Relaxed structures: La0.5Y0.5ScO3/CaHf0.5Ge0.5O3 on SrTiO3(001)

Each layer is strained to the substrate's lattice, and an alloy is one ordered cell. In a superlattice, the layers' middles were held while the interfaces relaxed.

Bulk CaHf0.5Ge0.5O3, strained in its (001) plane, started from a⁻a⁻c⁺ tilts (CaHf0.5Ge0.5O3), relaxed in r2SCAN:
{"group": "P2_1/c", "cell": {"a": 5.524, "b": 5.524, "c": 9.431, "beta": 125.68}, "sites": [["Ca", "4e", 0.2601, 0.0387, 0.752], ["Ge", "2d", 0.5, 0, 0.5], ["Hf", "2a", 0, 0, 0], ["O", "4e", 0.1798, 0.0213, 0.2619], ["O", "4e", 0.2658, 0.703, 0.0425], ["O", "4e", 0.3427, 0.2211, 0.043]]}

Bulk CaHf0.5Ge0.5O3, strained in its (001) plane, started from a⁻a⁻c⁻ tilts (CaHf0.5Ge0.5O3), relaxed in r2SCAN:
{"group": "C2/m", "cell": {"a": 9.406, "b": 5.524, "c": 5.524, "beta": 125.4}, "sites": [["Ca", "4i", 0.2481, 0, 0.7347], ["Ge", "2d", 0, 0.5, 0.5], ["Hf", "2a", 0, 0, 0], ["O", "4i", 0.2381, 0.5, 0.8258], ["O", "8j", 0.0475, 0.2588, 0.3093]]}

A superlattice of the two layers (11 Ca, 5 Ge, 6 Hf, 7 La, 72 O, 13 Sc and 6 Y atoms), relaxed in r2SCAN:
120
Lattice="5.524 0 0 0 5.524 0 -0.0633 0 47.6877" pbc="T T T"
O 3.75 0.931 0.269
O 4.535 3.72 0.284
O 2.253 2.939 1.901
O 0.487 0.146 1.988
Ca 5.511 2.54 1.99
Ca 2.806 5.292 1.994
O 4.014 1.141 3.503
O 4.421 4.002 3.503
Ge 0.008 0.006 3.839
Hf 2.757 2.768 3.845
O 1.113 1.537 4.186
O 1.526 4.419 4.194
Ca 0.033 2.982 5.745
O 5.05 5.412 5.659
Ca 2.704 0.224 5.786
O 3.208 2.648 5.855
O 1.211 1.641 7.335
O 1.634 4.303 7.331
Hf 5.501 0 7.66
Ge 2.739 2.762 7.66
O 3.844 1.221 7.99
O 4.267 3.883 7.986
O 2.28 2.879 9.485
Ca 5.45 2.548 9.59
Ca 2.778 5.31 9.561
O 0.424 0.117 9.667
O 3.962 1.121 11.165
O 4.384 3.983 11.162
Ge 5.489 0 11.491
Hf 2.727 2.762 11.491
O 1.071 1.541 11.82
O 1.493 4.403 11.817
O 5.031 5.407 13.315
Ca 2.677 0.214 13.421
Ca 0.005 2.976 13.391
O 3.175 2.645 13.497
O 1.187 1.639 14.984
O 1.613 4.306 14.991
Hf 5.479 0.002 15.319
Ge 2.716 2.76 15.311
O 3.823 1.221 15.642
O 4.246 3.883 15.64
O 2.25 2.868 17.123
Ca 5.43 2.554 17.24
Ca 2.751 5.307 17.188
O 0.402 0.132 17.329
O 3.931 1.115 18.812
O 4.325 4.012 18.769
Hf 2.716 2.766 19.128
Ge 5.444 5.518 19.158
O 1.445 4.38 19.446
O 1.052 1.529 19.508
O 5.028 5.356 21
O 3.198 2.691 21.103
La 2.633 0.194 21.171
Ca -0.018 2.977 21.157
O 1.044 1.649 22.668
O 1.647 4.462 22.802
Sc 5.478 5.518 23.146
Sc 2.662 2.748 23.176
O 3.802 1.093 23.52
O 4.387 3.827 23.653
O 0.436 0.28 25.182
Y 5.36 2.488 25.165
O 2.023 2.88 25.199
La 2.755 5.28 25.168
O 4.382 3.836 26.67
O 3.808 1.114 26.771
Sc 5.457 0.001 27.222
Sc 2.705 2.763 27.228
O 1.584 4.407 27.67
O 1.021 1.682 27.767
La 2.638 0.248 29.261
O 3.384 2.633 29.266
Y 0.048 3.038 29.261
O 4.938 5.237 29.265
O 1.017 1.686 30.76
O 1.588 4.41 30.856
Sc 5.461 0 31.305
Sc 2.699 2.762 31.305
O 3.809 1.114 31.754
O 4.38 3.838 31.85
O 0.456 0.286 33.353
Y 5.352 2.487 33.353
O 2.017 2.89 33.353
La 2.758 5.277 33.353
O 4.38 3.838 34.856
O 3.809 1.114 34.952
Sc 5.461 0 35.401
Sc 2.699 2.762 35.401
O 1.588 4.41 35.85
O 1.017 1.686 35.946
La 2.64 0.247 37.449
O 3.38 2.634 37.449
Y 0.045 3.037 37.449
O 4.942 5.238 37.449
O 1.014 1.682 38.944
O 1.587 4.405 39.039
Sc 2.697 2.754 39.48
Sc 5.457 5.518 39.479
O 3.807 1.106 39.925
O 4.38 3.829 40.02
O 0.452 0.274 41.516
Y 5.347 2.475 41.518
O 2.01 2.874 41.511
La 2.75 5.261 41.511
O 4.367 3.825 43.017
O 3.802 1.095 43.101
Sc 2.685 2.741 43.547
Sc 5.457 5.508 43.539
O 1.568 4.384 43.983
O 1.008 1.662 44.093
La 2.633 0.22 45.573
O 3.369 2.602 45.563
Y 0.03 3.015 45.602
O 4.951 5.244 45.602
O 1.008 1.609 47.088
O 1.536 4.325 47.11
Sc 2.738 2.728 47.618
Hf 5.431 5.483 47.674
